Relaxed structures: Fm-3m KBr(100) on Fm-3m BaS(100)

1 cell of KBr(100) on 1 of BaS(100), with [01-1] along [011]; the film is strained by −2.4% and −2.4% in the plane and +0.5% along its normal. The learned potential PET-MAD placed the film on the substrate, for up to three pairs of terminations. DFT then relaxed up to 6 Å on each side of the interface, with the rest of the substrate held and the rest of the film rigid, and the same atoms of each slab alone.

The interface (6 Ba, 6 Br, 6 K and 6 S atoms), relaxed in r2SCAN+rVV10:
24
Lattice="4.517 0 0 0 4.517 0 0 0 50.4" pbc="T T F"
S 0.002 0.002 7.385
Ba 2.262 2.259 7.379
Ba 0.004 0.004 10.519
S 2.26 2.264 10.511
S 0 0 13.728
Ba 2.259 2.259 13.728
Ba 0 0 16.922
S 2.259 2.259 16.922
Ba 2.263 2.252 20.118
S 0.005 4.51 20.125
S 2.266 2.247 23.307
Ba 0.008 4.505 23.277
K 2.266 2.244 26.519
Br 0.009 4.502 26.633
Br 2.278 2.227 29.857
K 0.019 4.487 29.88
K 2.29 2.207 33.146
Br 0.032 4.466 33.146
Br 2.29 2.207 36.436
K 0.032 4.466 36.436
K 2.298 2.213 39.727
Br 0.038 4.471 39.717
Br 2.29 2.21 43.018
K 0.033 4.468 42.994

The strained slab of Fm-3m KBr(100) alone (6 Br and 6 K atoms), relaxed in r2SCAN+rVV10:
12
Lattice="4.517 0 0 0 4.517 0 0 0 30.24" pbc="T T F"
K 2.303 2.194 6.913
Br 0.044 4.453 6.893
Br 2.303 2.187 10.194
K 0.045 4.448 10.192
K 2.296 2.199 13.475
Br 0.037 4.457 13.475
Br 2.296 2.199 16.765
K 0.037 4.457 16.765
Br 0.044 4.463 20.046
K 2.304 2.204 20.056
Br 2.296 2.202 23.347
K 0.038 4.459 23.323
